Relaxed surfaces of Bi3Ga5O12 (Ia-3d)

Miller indices refer to the conventional cell with roughly a = 12.7 Å. A slab's termination, or an adsorbate's site, needn't be the most stable one. Unless it was free, the lattice is the bulk crystal's, which may come from another functional.

A (110) slab (12 Bi, 20 Ga and 48 O atoms), relaxed in r2SCAN with the first 28 atoms held:
80
Lattice="10.8547 0 0 -3.6182 10.2339 0 0 0 23.3228" pbc="T T F"
Ga 1.809 2.558 8.789
Ga 7.236 2.558 8.789
Ga 0 7.675 8.789
Ga 5.427 7.675 8.789
O 1.336 0.624 8.969
O 0.473 9.61 8.969
O 8.159 4.176 9.52
O 4.505 6.058 9.52
O 5.57 3.26 9.643
O 7.094 6.974 9.643
O 0.142 2.947 9.823
O 1.667 7.287 9.823
Bi 9.95 0.64 9.897
Ga -0.905 4.477 9.897
Ga 2.714 5.757 9.897
Bi 2.714 9.594 9.897
O 7.709 1.435 10.374
O 4.955 8.799 10.374
O 2.731 2.383 10.555
O -0.922 7.851 10.555
Bi 2.714 0 11.004
Ga 4.523 2.558 11.004
Bi 6.332 5.117 11.004
Ga -2.714 7.675 11.004
O 4.955 0.811 11.454
O -3.146 9.423 11.454
O -0.592 5.046 11.635
O 2.401 5.188 11.635
O -0.147 0.553 6.227
O 3.275 5.946 6.234
O -1.259 4.022 6.28
Bi 5.027 10.073 6.624
Ga -0.655 2.359 6.71
Bi 0.727 5.052 6.804
O 0.993 2.919 7.132
Ga 2.703 7.389 7.058
O 0.959 7.57 7.112
O 6.797 3.737 7.323
O 5.894 6.442 7.332
Bi 4.594 4.636 7.512
Bi 7.94 5.542 7.511
Ga -2.672 9.664 7.561
O 3.414 2.202 7.693
O -1.67 8.209 7.663
O 8.844 1.602 7.851
O 3.837 8.524 7.911
Ga 4.471 0.886 8.013
O 6.339 9.199 8.04
O 6.277 0.928 8.09
O 2.254 4.565 8.593
O -0.439 5.714 8.578
Ga 8.136 1.875 12.13
O 9.905 1.351 12.223
Ga 4.559 8.291 12.173
O 2.807 8.902 12.32
O 7.631 3.627 12.447
Bi 0.577 3.282 12.491
O 4.853 3.745 12.503
O 7.786 6.613 12.492
Bi 1.144 6.958 12.499
O 4.96 6.487 12.644
Ga 7.223 10.112 13.138
Ga 5.46 0.119 13.161
Ga 3.456 5.083 13.169
O 0.229 9.21 13.269
O 1.558 0.98 13.352
Ga -1.795 5.14 13.409
O 5.697 9.053 13.39
O 7.026 1.226 13.456
O -0.806 3.69 13.966
O 2.518 6.428 13.999
O -0.691 6.616 14.018
Ga 2.956 1.871 14.069
O 2.598 3.606 14.051
Ga -1.118 8.335 14.07
Bi 6.333 3.209 14.177
Bi 6.535 7.084 14.302
O 4.608 1.317 14.384
O -2.792 8.821 14.415
O 7.535 5.135 14.594

A (110) slab with H2O added as an adsorbate (12 Bi, 20 Ga, 2 H and 49 O atoms), relaxed in r2SCAN with the first 21 atoms held:
83
Lattice="10.8547 0 0 -3.6182 10.2339 0 0 0 23.3228" pbc="T T F"
O -0.147 0.553 6.228
O 3.275 5.946 6.235
O -1.259 4.022 6.281
Bi 5.027 10.073 6.625
Ga -0.655 2.359 6.711
Bi 0.727 5.052 6.805
O 0.993 2.919 7.133
Ga 2.703 7.389 7.059
O 0.959 7.57 7.113
O 6.797 3.737 7.324
O 5.894 6.442 7.333
Bi 4.594 4.636 7.513
Bi 7.94 5.542 7.512
Ga -2.672 9.664 7.562
O 3.414 2.202 7.694
O -1.67 8.209 7.664
O 8.844 1.602 7.852
O 3.837 8.524 7.912
Ga 4.471 0.886 8.014
O 6.339 9.199 8.041
O 6.277 0.928 8.091
O 2.189 4.58 8.603
O -0.406 5.734 8.617
Ga 7.164 2.517 8.745
Ga -0.127 7.738 8.669
Ga 1.884 2.634 8.788
O 1.347 0.649 8.922
Ga 5.519 7.567 8.852
O 0.43 9.675 9.025
O 4.504 5.902 9.44
O 8.155 4.294 9.497
O 7.139 6.911 9.694
O 1.855 7.39 9.696
O 0.003 2.895 9.787
O 5.632 3.264 9.792
Bi 10.029 0.837 9.943
Ga 2.696 5.761 9.908
Bi 2.809 9.38 9.908
Ga -0.889 4.525 9.956
O 7.845 1.503 10.346
O -0.952 7.919 10.426
O 2.771 2.346 10.474
O 4.832 8.503 10.462
Bi -0.875 10.226 10.784
Bi 6.44 5.049 10.931
Ga -2.675 7.69 10.994
Ga 4.465 2.646 11.068
O -3.083 9.451 11.423
O 4.858 0.912 11.532
O 2.432 5.13 11.577
O -0.734 5.041 11.714
Ga 8.082 1.826 12.147
O 9.886 1.368 12.288
Ga 4.507 8.205 12.291
O 2.79 8.894 12.323
O 7.643 3.603 12.471
O 7.789 6.64 12.499
Bi 0.992 6.947 12.487
O 4.835 3.764 12.565
Bi 0.56 3.24 12.664
O 4.893 6.458 12.87
Ga 5.388 0.099 13.121
O 0.229 9.117 13.101
Ga 7.272 10.092 13.121
Ga 3.42 5.138 13.17
Ga -1.777 5.179 13.449
O 5.728 9.031 13.385
O 1.42 1.142 13.513
O 6.927 1.232 13.463
O 2.321 6.394 13.989
O -0.704 6.677 14.039
Ga 2.953 1.865 14.138
O 2.628 3.607 14.076
O -0.783 3.749 14.104
Bi 6.349 3.295 14.174
Bi 6.615 7.142 14.315
Ga -0.995 8.446 14.295
O -2.741 8.864 14.387
O 4.449 1.012 14.617
O 7.552 5.104 14.614
H 0.369 10.057 15.484
O -0.057 9.198 15.89
H 0.665 8.604 16.136

A (110) slab with H2O added as an adsorbate (12 Bi, 20 Ga, 2 H and 49 O atoms), relaxed in r2SCAN with the first 23 atoms held:
83
Lattice="10.8547 0 0 -3.6182 10.2339 0 0 0 23.3228" pbc="T T F"
O 7.535 5.135 6.228
O 4.608 1.317 6.437
O -2.792 8.821 6.407
Bi 6.535 7.084 6.52
Bi 6.333 3.209 6.645
Ga 2.956 1.871 6.753
O 2.598 3.606 6.771
O 2.518 6.428 6.823
O -0.691 6.616 6.804
Ga -1.118 8.335 6.752
O -0.806 3.69 6.856
O 7.026 1.226 7.366
Ga -1.795 5.14 7.413
O 5.697 9.053 7.432
O 1.558 0.98 7.47
O 0.229 9.21 7.553
Ga 5.46 0.119 7.661
Ga 3.456 5.083 7.653
Ga 7.223 10.112 7.684
O 4.96 6.487 8.178
O 4.853 3.745 8.319
O 7.786 6.613 8.33
O 7.631 3.627 8.374
Bi 0.558 3.239 8.3
Bi 1.139 6.993 8.255
O 9.923 1.387 8.54
O 2.775 8.869 8.464
Ga 4.529 8.25 8.577
Ga 8.143 1.874 8.676
O -0.702 5.049 9.171
O 2.387 5.173 9.205
O 4.911 0.831 9.331
O -3.07 9.437 9.369
Ga 4.528 2.571 9.783
Ga -2.72 7.692 9.844
Bi 6.412 5.069 9.922
Bi 2.705 0.004 10.108
O 7.79 1.428 10.44
O 2.827 2.319 10.422
O 4.826 8.603 10.378
O -1.055 7.959 10.604
Ga -0.884 4.556 10.934
Ga 2.749 5.687 10.888
Bi 2.842 9.546 10.883
Bi 10.007 0.855 10.953
O 0.022 2.921 10.985
O 5.652 3.219 11.069
O 7.068 6.935 11.109
O 2.073 7.343 11.307
O 8.175 4.268 11.432
O 4.547 5.844 11.384
O 0.357 9.742 11.917
O 1.293 0.683 11.997
Ga 5.514 7.602 11.976
Ga 7.2 2.54 12.096
Ga 1.889 2.621 12.1
O 2.148 4.558 12.194
O -0.505 5.748 12.331
Ga -0.493 7.915 12.436
O 6.292 0.944 12.767
Ga 4.506 0.99 12.835
O 3.826 8.604 12.836
O 6.234 9.237 12.783
O 8.871 1.701 12.854
O 3.444 2.293 13.234
Ga 2.448 7.453 13.21
Bi 4.531 4.705 13.36
Ga -2.908 9.806 13.435
Bi 8.043 5.34 13.497
O 5.874 6.481 13.534
O -1.925 8.335 13.515
O 6.734 3.693 13.556
O 0.91 2.961 13.689
O 0.763 7.659 13.777
Bi 0.758 5.106 14.047
Ga -0.741 2.368 14.108
Bi 4.823 10.02 14.225
O 3.079 6.124 14.279
O -1.348 4.02 14.618
H 5.6 7.304 14.61
O 10.555 0.612 14.687
O 5.27 7.99 15.381
H 4.435 7.566 15.63

A (110) slab with H2O added as an adsorbate (12 Bi, 20 Ga, 2 H and 49 O atoms), relaxed in r2SCAN with the first 21 atoms held:
83
Lattice="10.8547 0 0 -3.6182 10.2339 0 0 0 23.3228" pbc="T T F"
O -0.147 0.553 6.228
O 3.275 5.946 6.235
O -1.259 4.022 6.281
Bi 5.027 10.073 6.625
Ga -0.655 2.359 6.711
Bi 0.727 5.052 6.805
O 0.993 2.919 7.133
Ga 2.703 7.389 7.059
O 0.959 7.57 7.113
O 6.797 3.737 7.324
O 5.894 6.442 7.333
Bi 4.594 4.636 7.513
Bi 7.94 5.542 7.512
Ga -2.672 9.664 7.562
O 3.414 2.202 7.694
O -1.67 8.209 7.664
O 8.844 1.602 7.852
O 3.837 8.524 7.912
Ga 4.471 0.886 8.014
O 6.339 9.199 8.041
O 6.277 0.928 8.091
O 2.17 4.582 8.617
O -0.414 5.745 8.608
Ga 7.165 2.516 8.741
Ga -0.119 7.743 8.67
Ga 1.883 2.638 8.787
O 1.355 0.653 8.923
Ga 5.511 7.562 8.853
O 0.401 9.678 9.023
O 4.469 5.916 9.419
O 8.162 4.291 9.501
O 7.15 6.912 9.672
O 1.803 7.4 9.711
O 0.004 2.899 9.785
O 5.637 3.258 9.767
Bi 10.025 0.826 9.94
Ga -0.883 4.529 9.944
Ga 2.676 5.778 9.912
Bi 2.81 9.399 9.928
O 7.839 1.491 10.336
O 2.784 2.344 10.481
O -0.928 7.884 10.49
O 4.829 8.495 10.464
Bi 2.733 0.028 10.78
Ga 4.504 2.607 11.045
Bi 6.467 5.045 10.95
Ga -2.698 7.699 10.997
O 4.905 0.855 11.446
O -3.095 9.469 11.378
O 2.365 5.192 11.594
O -0.725 5.12 11.684
Ga 8.107 1.844 12.127
O 9.9 1.367 12.264
Bi 0.745 7.043 12.327
Ga 4.484 8.193 12.294
O 2.766 8.874 12.318
O 7.652 3.617 12.448
O 7.708 6.611 12.444
O 4.831 3.746 12.526
Bi 0.578 3.231 12.635
O 4.768 6.446 12.914
Ga 5.377 0.103 13.111
Ga 3.412 5.093 13.111
Ga 7.27 10.063 13.108
O 0.231 9.144 13.199
O 6.965 1.225 13.427
Ga -1.802 5.175 13.449
O 5.713 9.021 13.358
O 1.385 1.163 13.526
O -0.734 6.721 13.935
O 2.205 6.318 14.048
O 2.573 3.625 14.05
O -0.738 3.79 14.08
Ga 2.92 1.855 14.165
Bi 6.3 3.211 14.161
Bi 6.636 7.145 14.345
O -2.74 8.793 14.27
O 4.578 1.312 14.392
Ga -0.942 8.492 14.524
O 7.554 5.133 14.6
H 1.668 5.857 14.706
O -0.559 9.105 16.165
H 0.382 9.229 16.307

A (110) slab (12 Bi, 20 Ga and 48 O atoms), relaxed in r2SCAN with the first 21 atoms held:
80
Lattice="10.8547 0 0 -3.6182 10.2339 0 0 0 23.3228" pbc="T T F"
O -0.147 0.553 6.228
O 3.275 5.946 6.235
O -1.259 4.022 6.281
Bi 5.027 10.073 6.625
Ga -0.655 2.359 6.711
Bi 0.727 5.052 6.805
O 0.993 2.919 7.133
Ga 2.703 7.389 7.059
O 0.959 7.57 7.113
O 6.797 3.737 7.324
O 5.894 6.442 7.333
Bi 4.594 4.636 7.513
Bi 7.94 5.542 7.512
Ga -2.672 9.664 7.562
O 3.414 2.202 7.694
O -1.67 8.209 7.664
O 8.844 1.602 7.852
O 3.837 8.524 7.912
Ga 4.471 0.886 8.014
O 6.339 9.199 8.041
O 6.277 0.928 8.091
O 2.183 4.583 8.607
O -0.407 5.733 8.615
Ga 7.168 2.52 8.744
Ga -0.124 7.732 8.675
Ga 1.886 2.644 8.789
O 1.374 0.638 8.931
Ga 5.515 7.564 8.855
O 0.422 9.677 9.018
O 4.49 5.904 9.433
O 8.157 4.287 9.486
O 7.137 6.906 9.687
O 1.839 7.4 9.699
O 0.007 2.886 9.767
O 5.641 3.244 9.807
Bi 10.012 0.836 9.946
Ga 2.685 5.773 9.905
Bi 2.798 9.39 9.921
Ga -0.887 4.518 9.952
O 7.857 1.506 10.346
O -0.957 7.929 10.431
O 2.789 2.337 10.474
O 4.832 8.512 10.46
Bi 2.709 0.002 10.738
Bi 6.441 5.031 10.953
Ga -2.685 7.681 10.989
Ga 4.491 2.59 11.081
O -3.072 9.444 11.439
O 4.885 0.844 11.522
O 2.407 5.172 11.584
O -0.749 5.022 11.708
Ga 8.11 1.853 12.145
O 9.898 1.36 12.258
Ga 4.514 8.207 12.288
O 2.781 8.882 12.336
O 7.618 3.611 12.458
O 7.793 6.663 12.513
O 4.83 3.752 12.552
Bi 1.077 6.986 12.562
Bi 0.55 3.254 12.665
O 4.907 6.446 12.836
Ga 7.253 10.089 13.129
Ga 5.413 0.124 13.174
Ga 3.432 5.103 13.156
Ga 9.029 5.136 13.429
O 5.722 9.035 13.385
O 1.409 1.117 13.524
O 6.994 1.217 13.465
O 0.348 9.095 13.469
O 2.558 3.615 14.035
O 2.399 6.386 14.013
O -0.708 6.608 14.037
Ga 2.931 1.872 14.119
O -0.836 3.703 14.086
Bi 6.296 3.203 14.192
Ga -1.11 8.337 14.166
Bi 6.556 7.086 14.337
O 4.577 1.326 14.433
O -2.771 8.856 14.452
O 7.511 5.121 14.594

A (110) slab with NH3 added as an adsorbate (12 Bi, 20 Ga, 3 H, 1 N and 48 O atoms), relaxed in r2SCAN with the first 21 atoms held:
84
Lattice="10.8547 0 0 -3.6182 10.2339 0 0 0 23.3228" pbc="T T F"
O -0.147 0.553 6.228
O 3.275 5.946 6.235
O -1.259 4.022 6.281
Bi 5.027 10.073 6.625
Ga -0.655 2.359 6.711
Bi 0.727 5.052 6.805
O 0.993 2.919 7.133
Ga 2.703 7.389 7.059
O 0.959 7.57 7.113
O 6.797 3.737 7.324
O 5.894 6.442 7.333
Bi 4.594 4.636 7.513
Bi 7.94 5.542 7.512
Ga -2.672 9.664 7.562
O 3.414 2.202 7.694
O -1.67 8.209 7.664
O 8.844 1.602 7.852
O 3.837 8.524 7.912
Ga 4.471 0.886 8.014
O 6.339 9.199 8.041
O 6.277 0.928 8.091
O 2.181 4.581 8.626
O -0.409 5.735 8.611
Ga 7.164 2.519 8.743
Ga -0.128 7.74 8.666
Ga 1.884 2.635 8.79
O 1.358 0.643 8.927
Ga 5.512 7.568 8.851
O 0.428 9.671 9.019
O 4.489 5.906 9.437
O 8.145 4.296 9.49
O 7.137 6.916 9.681
O 1.842 7.398 9.695
O 0.003 2.884 9.774
O 5.629 3.259 9.775
Ga -0.896 4.508 9.93
Ga 2.69 5.77 9.925
Bi 2.812 9.391 9.926
Bi 10.029 0.833 9.951
O 7.864 1.526 10.351
O -0.974 7.918 10.43
O 2.769 2.347 10.485
O 4.839 8.487 10.485
Bi 2.742 0.001 10.769
Bi 6.415 5.049 10.929
Ga -2.709 7.707 10.998
Ga 4.479 2.624 11.057
O 4.896 0.873 11.461
O -3.062 9.475 11.451
O 2.401 5.2 11.619
O -0.754 5.018 11.686
Ga 8.12 1.883 12.145
O 9.919 1.394 12.283
Ga 4.513 8.238 12.324
O 2.797 8.924 12.321
Bi 0.879 6.979 12.388
O 4.824 3.746 12.536
O 7.644 3.656 12.457
O 7.673 6.659 12.471
Bi 0.533 3.261 12.684
O 4.788 6.491 12.999
Ga 5.386 0.126 13.105
O 0.242 9.151 13.2
Ga -3.539 10.102 13.161
Ga 3.306 5.25 13.256
O 6.957 1.261 13.43
Ga 8.979 5.114 13.398
O 5.761 9.057 13.397
O 1.416 1.198 13.57
O -0.816 6.646 13.847
O 2.105 6.47 14.028
Ga 2.965 1.946 14.115
O -0.848 3.726 14.102
O 2.626 3.7 14.145
Bi 6.251 3.238 14.153
Bi 6.62 7.135 14.35
Ga -0.956 8.388 14.358
O 4.552 1.249 14.46
O -2.689 8.88 14.459
O 7.501 5.131 14.612
H 1.044 7.488 15.425
N 0.359 8.113 15.901
H 0.842 8.95 16.21
H 0.011 7.615 16.713

A (110) slab with NH3 added as an adsorbate (12 Bi, 20 Ga, 3 H, 1 N and 48 O atoms), relaxed in r2SCAN with the first 21 atoms held:
84
Lattice="10.8547 0 0 -3.6182 10.2339 0 0 0 23.3228" pbc="T T F"
O -0.147 0.553 6.228
O 3.275 5.946 6.235
O -1.259 4.022 6.281
Bi 5.027 10.073 6.625
Ga -0.655 2.359 6.711
Bi 0.727 5.052 6.805
O 0.993 2.919 7.133
Ga 2.703 7.389 7.059
O 0.959 7.57 7.113
O 6.797 3.737 7.324
O 5.894 6.442 7.333
Bi 4.594 4.636 7.513
Bi 7.94 5.542 7.512
Ga -2.672 9.664 7.562
O 3.414 2.202 7.694
O -1.67 8.209 7.664
O 8.844 1.602 7.852
O 3.837 8.524 7.912
Ga 4.471 0.886 8.014
O 6.339 9.199 8.041
O 6.277 0.928 8.091
O 2.192 4.58 8.623
O -0.414 5.736 8.607
Ga -0.122 7.732 8.675
Ga 7.159 2.517 8.753
Ga 1.895 2.65 8.787
Ga 5.532 7.556 8.846
O 1.377 0.652 8.922
O 0.43 9.678 9.022
O 8.165 4.278 9.496
O 4.501 5.881 9.454
O 7.161 6.869 9.663
O 1.868 7.367 9.692
O 0.018 2.917 9.779
O 5.636 3.228 9.832
Bi 10.016 0.855 9.92
Bi 2.796 9.348 9.885
Ga -0.882 4.547 9.975
Ga 2.69 5.74 9.958
O 7.843 1.481 10.333
O -0.911 7.919 10.436
O 4.853 8.495 10.411
O 2.813 2.323 10.466
Bi 2.687 0.019 10.752
Bi 6.437 5.043 10.936
Ga -2.635 7.648 10.956
Ga 4.494 2.593 11.13
O -3.125 9.406 11.298
O 4.876 0.845 11.566
O 2.43 5.1 11.635
O -0.697 5.097 11.718
Ga 8.111 1.812 12.123
O 9.9 1.368 12.247
Ga 4.554 8.131 12.214
O 2.834 8.809 12.291
O 7.652 3.573 12.44
O 7.824 6.619 12.467
Bi 0.653 3.293 12.621
O 4.857 3.731 12.623
O 4.934 6.401 12.808
Bi 1.096 7.034 12.761
Ga 7.253 10.067 12.996
Ga 5.56 0.08 13.097
O 1.511 1.015 13.211
Ga 3.448 4.998 13.206
O 5.714 9.011 13.314
O 7.042 1.181 13.491
Ga -1.672 5.31 13.467
O 0.613 9.111 13.678
O 2.555 3.418 14.09
O -0.651 3.887 14.097
O 2.449 6.258 14.124
Bi 6.468 3.329 14.178
O -0.721 6.882 14.168
Bi 6.623 7.146 14.271
O -2.79 8.856 14.279
Ga 2.73 1.637 14.423
O 4.623 1.386 14.495
Ga -0.988 8.691 14.495
O 7.64 5.146 14.596
H 4.817 0.889 15.295
N 2.535 0.116 15.763
H 1.594 0.075 16.144
H 3.162 0.165 16.561

A (110) slab with NH3 added as an adsorbate (12 Bi, 20 Ga, 3 H, 1 N and 48 O atoms), relaxed in r2SCAN with the first 23 atoms held:
84
Lattice="10.8547 0 0 -3.6182 10.2339 0 0 0 23.3228" pbc="T T F"
O 7.535 5.135 6.228
O 4.608 1.317 6.437
O -2.792 8.821 6.407
Bi 6.535 7.084 6.52
Bi 6.333 3.209 6.645
Ga 2.956 1.871 6.753
O 2.598 3.606 6.771
O 2.518 6.428 6.823
O -0.691 6.616 6.804
Ga -1.118 8.335 6.752
O -0.806 3.69 6.856
O 7.026 1.226 7.366
Ga -1.795 5.14 7.413
O 5.697 9.053 7.432
O 1.558 0.98 7.47
O 0.229 9.21 7.553
Ga 5.46 0.119 7.661
Ga 3.456 5.083 7.653
Ga 7.223 10.112 7.684
O 4.96 6.487 8.178
O 4.853 3.745 8.319
O 7.786 6.613 8.33
O 7.631 3.627 8.374
Bi 0.561 3.251 8.284
Bi 1.156 7.005 8.27
O 2.777 8.862 8.443
O 9.921 1.379 8.588
Ga 4.537 8.264 8.609
Ga 8.133 1.872 8.692
O -0.66 5.009 9.146
O 2.416 5.132 9.244
O 4.928 0.849 9.308
O -3.128 9.457 9.401
Ga 4.602 2.581 9.795
Ga 8.116 7.705 9.839
Bi 6.398 5.128 9.894
Bi -0.891 10.197 10.039
O 7.759 1.425 10.449
O -0.978 7.931 10.356
O 4.87 8.681 10.394
O 3.223 2.115 10.943
Ga -0.854 4.486 10.904
Bi 2.83 9.659 10.916
Bi 10.014 0.806 10.951
O 0.07 2.848 10.958
O 5.697 3.341 11.022
Ga 2.678 5.648 10.962
O 7.022 7.015 11.131
O 8.201 4.274 11.331
O 4.477 5.903 11.428
O 1.932 7.299 11.359
O 0.339 9.697 11.803
O 1.28 0.596 11.907
Ga 7.145 2.634 12.099
Ga 5.45 7.681 12.054
O 2.132 4.446 12.246
O -0.388 5.728 12.207
Ga -0.256 7.759 12.183
Ga 1.762 2.553 12.296
O 6.069 1.084 12.604
Ga 4.251 1.156 12.572
O 3.836 8.665 12.768
O 8.705 1.749 12.98
O -1.865 8.026 13.086
O 6.315 9.365 13.084
Ga 2.483 7.522 13.243
Bi 7.978 5.604 13.324
Ga -2.674 9.581 13.276
Bi 4.574 4.823 13.421
O 6.771 3.826 13.528
O 3.11 2.01 13.608
O 5.839 6.552 13.562
O 0.561 2.931 13.709
O 0.766 7.65 13.77
Bi 0.749 5.152 14.033
Bi 8.367 0.045 14.303
O 3.08 6.155 14.26
Ga 9.717 2.704 14.357
H 2.091 1.021 14.651
O -1.437 4.464 14.666
N 1.406 0.281 14.942
H 0.554 0.719 15.341
O 9.672 1.246 15.452
H -1.776 9.905 15.624

A (110) slab with NH3 added as an adsorbate (12 Bi, 20 Ga, 3 H, 1 N and 48 O atoms), relaxed in r2SCAN with the first 21 atoms held:
84
Lattice="10.8547 0 0 -3.6182 10.2339 0 0 0 23.3228" pbc="T T F"
O -0.147 0.553 6.228
O 3.275 5.946 6.235
O -1.259 4.022 6.281
Bi 5.027 10.073 6.625
Ga -0.655 2.359 6.711
Bi 0.727 5.052 6.805
O 0.993 2.919 7.133
Ga 2.703 7.389 7.059
O 0.959 7.57 7.113
O 6.797 3.737 7.324
O 5.894 6.442 7.333
Bi 4.594 4.636 7.513
Bi 7.94 5.542 7.512
Ga -2.672 9.664 7.562
O 3.414 2.202 7.694
O -1.67 8.209 7.664
O 8.844 1.602 7.852
O 3.837 8.524 7.912
Ga 4.471 0.886 8.014
O 6.339 9.199 8.041
O 6.277 0.928 8.091
O 2.195 4.583 8.611
O -0.415 5.729 8.631
Ga 7.203 2.5 8.726
Ga -0.118 7.736 8.676
Ga 1.888 2.641 8.788
O 1.369 0.657 8.91
Ga 5.517 7.542 8.873
O 0.45 9.671 9.01
O 4.513 5.883 9.442
O 8.179 4.235 9.493
O 7.151 6.877 9.692
O 1.848 7.381 9.688
O 0.036 2.913 9.79
O 5.682 3.275 9.849
Bi 10.058 0.832 9.929
Ga 2.706 5.769 9.913
Bi 2.797 9.385 9.886
Ga -0.875 4.531 9.997
O 7.829 1.425 10.31
O -0.94 7.943 10.42
O 2.8 2.363 10.474
O 4.827 8.487 10.473
Bi 2.75 0.003 10.793
Ga -2.686 7.748 10.911
Bi 6.551 4.922 10.975
Ga 4.489 2.594 11.086
O -3.117 9.512 11.328
O 4.932 0.846 11.465
O 2.475 5.183 11.614
O -0.834 5.037 11.763
Ga 8.084 1.722 12.108
O 9.886 1.346 12.246
Ga 4.518 8.183 12.295
O 7.604 3.465 12.431
O 2.752 8.805 12.408
O 4.879 3.749 12.549
Bi 0.681 3.193 12.599
Bi 1.166 6.942 12.67
O 8.09 7.165 12.693
O 5.027 6.451 12.861
Ga 5.336 0.065 13.126
Ga 7.257 10.103 13.075
O 1.484 1.121 13.215
Ga 3.497 5.03 13.186
O 0.116 9.095 13.17
O 5.736 9.027 13.38
O 6.98 1.113 13.452
Ga -1.604 5.057 13.584
Ga -1.363 8.166 13.779
O 2.59 3.518 13.995
Bi 6.308 3.094 14.146
O 2.551 6.336 14.087
O -0.634 3.601 14.151
O -0.597 6.571 14.193
Ga 2.847 1.741 14.319
Bi 6.576 7.129 14.348
O 4.582 1.264 14.383
O 7.568 5.147 14.406
O -2.733 9.079 14.555
H 1.459 0.257 15.709
N 1.912 1.142 16.009
H 1.186 1.816 16.237
H 2.482 0.974 16.83

A (110) slab with NH3 added as an adsorbate (12 Bi, 20 Ga, 3 H, 1 N and 48 O atoms), relaxed in r2SCAN with the first 23 atoms held:
84
Lattice="10.8547 0 0 -3.6182 10.2339 0 0 0 23.3228" pbc="T T F"
O 7.535 5.135 6.228
O 4.608 1.317 6.437
O -2.792 8.821 6.407
Bi 6.535 7.084 6.52
Bi 6.333 3.209 6.645
Ga 2.956 1.871 6.753
O 2.598 3.606 6.771
O 2.518 6.428 6.823
O -0.691 6.616 6.804
Ga -1.118 8.335 6.752
O -0.806 3.69 6.856
O 7.026 1.226 7.366
Ga -1.795 5.14 7.413
O 5.697 9.053 7.432
O 1.558 0.98 7.47
O 0.229 9.21 7.553
Ga 5.46 0.119 7.661
Ga 3.456 5.083 7.653
Ga 7.223 10.112 7.684
O 4.96 6.487 8.178
O 4.853 3.745 8.319
O 7.786 6.613 8.33
O 7.631 3.627 8.374
Bi 0.548 3.235 8.292
Bi 1.152 7.006 8.259
O 2.774 8.87 8.469
O 9.899 1.369 8.574
Ga 4.533 8.261 8.601
Ga 8.114 1.869 8.731
O -0.712 5.011 9.159
O 2.398 5.204 9.211
O 4.946 0.847 9.344
O -3.122 9.446 9.407
Ga 4.537 2.589 9.8
Ga -2.695 7.685 9.826
Bi 6.42 5.069 9.909
Bi 2.753 0.001 10.038
O 2.792 2.357 10.277
O -0.971 7.914 10.397
O 4.896 8.683 10.379
O 7.764 1.436 10.52
Bi 10.037 0.629 10.922
Ga -0.913 4.532 10.914
Ga 2.753 5.756 10.886
Bi 2.804 9.654 10.933
O -0.032 2.891 11.056
O 5.636 3.255 11.092
O 7.094 6.913 11.076
O 2.055 7.39 11.342
O 8.166 4.271 11.449
O 4.547 5.907 11.379
Ga 1.76 2.691 11.844
O 0.365 9.683 11.787
O 1.354 0.693 11.888
Ga 5.576 7.629 11.974
O 2.083 4.572 12.1
Ga 7.078 2.484 12.191
O -0.458 5.778 12.237
Ga -0.403 7.801 12.247
O 6.402 9.226 12.729
O 6.099 0.912 12.825
O 3.9 8.65 12.842
O 8.794 1.563 13.045
O 3.489 2.32 13.026
Ga 4.304 0.655 13.162
Ga 2.487 7.543 13.236
O -1.958 8.153 13.18
Bi 4.631 4.834 13.362
Bi 8.053 5.397 13.438
O 5.943 6.496 13.515
Ga -2.447 9.867 13.484
O 6.758 3.709 13.598
O 1.104 2.899 13.684
O 0.77 7.735 13.746
H 2.87 2.396 13.776
Bi 0.819 5.112 13.947
Ga -0.604 2.337 14.034
O 3.069 6.137 14.216
Bi 5.1 9.962 14.193
N 3.023 0.011 14.482
O -1.215 3.995 14.467
O -0.078 0.596 14.626
H -0.328 9.3 14.763
H 2.926 0.58 15.317

A (110) slab with NH3 added as an adsorbate (12 Bi, 20 Ga, 3 H, 1 N and 48 O atoms), relaxed in r2SCAN with the first 23 atoms held:
84
Lattice="10.8547 0 0 -3.6182 10.2339 0 0 0 23.3228" pbc="T T F"
O 7.535 5.135 6.228
O 4.608 1.317 6.437
O -2.792 8.821 6.407
Bi 6.535 7.084 6.52
Bi 6.333 3.209 6.645
Ga 2.956 1.871 6.753
O 2.598 3.606 6.771
O 2.518 6.428 6.823
O -0.691 6.616 6.804
Ga -1.118 8.335 6.752
O -0.806 3.69 6.856
O 7.026 1.226 7.366
Ga -1.795 5.14 7.413
O 5.697 9.053 7.432
O 1.558 0.98 7.47
O 0.229 9.21 7.553
Ga 5.46 0.119 7.661
Ga 3.456 5.083 7.653
Ga 7.223 10.112 7.684
O 4.96 6.487 8.178
O 4.853 3.745 8.319
O 7.786 6.613 8.33
O 7.631 3.627 8.374
Bi 0.564 3.249 8.303
Bi 1.135 6.99 8.25
O 2.776 8.87 8.477
O 9.909 1.379 8.552
Ga 4.535 8.249 8.589
Ga 8.124 1.876 8.692
O -0.71 5.044 9.178
O 2.365 5.177 9.188
O 4.946 0.828 9.347
O -3.072 9.451 9.374
Ga 4.527 2.565 9.803
Ga -2.722 7.699 9.835
Bi 6.401 5.076 9.91
Bi -0.865 10.228 10.138
O 2.789 2.335 10.324
O 4.82 8.587 10.387
O 7.8 1.423 10.464
O -1.057 7.945 10.588
Bi 10.042 0.831 10.879
Ga -0.896 4.555 10.944
Ga 2.725 5.664 10.88
Bi 2.815 9.53 10.874
O -0.027 2.9 11.007
O 5.682 3.222 11.056
O 7.075 6.936 11.096
O 4.523 5.814 11.349
O 2.048 7.319 11.331
O 8.17 4.262 11.474
O 0.409 9.687 11.91
O 1.326 0.659 11.964
Ga 5.521 7.553 12
Ga 7.17 2.509 12.1
Ga 1.974 2.579 12.079
O 2.08 4.515 12.136
O -0.486 5.781 12.314
Ga -0.454 7.863 12.404
O 6.362 0.871 12.844
O 3.86 8.533 12.847
O 6.25 9.21 12.754
O 8.876 1.643 12.908
O 3.586 2.274 13.038
Ga 4.526 0.783 13.124
Ga 2.475 7.396 13.215
Bi 4.575 4.662 13.338
Ga -2.903 9.774 13.39
Bi 7.996 5.319 13.508
O 5.919 6.378 13.482
O 6.757 3.616 13.605
O -1.824 8.38 13.552
O 1.023 2.882 13.718
O 0.799 7.691 13.817
Bi 0.786 5.032 14.007
Ga -0.651 2.319 14.12
Bi 4.782 10.103 14.062
O 3.046 6.018 14.229
O -1.284 3.953 14.597
O 10.603 0.565 14.678
H 0.589 9.098 14.678
N 0.572 10.133 14.896
H 3.266 0.149 15.232
H 4.853 0.12 15.628
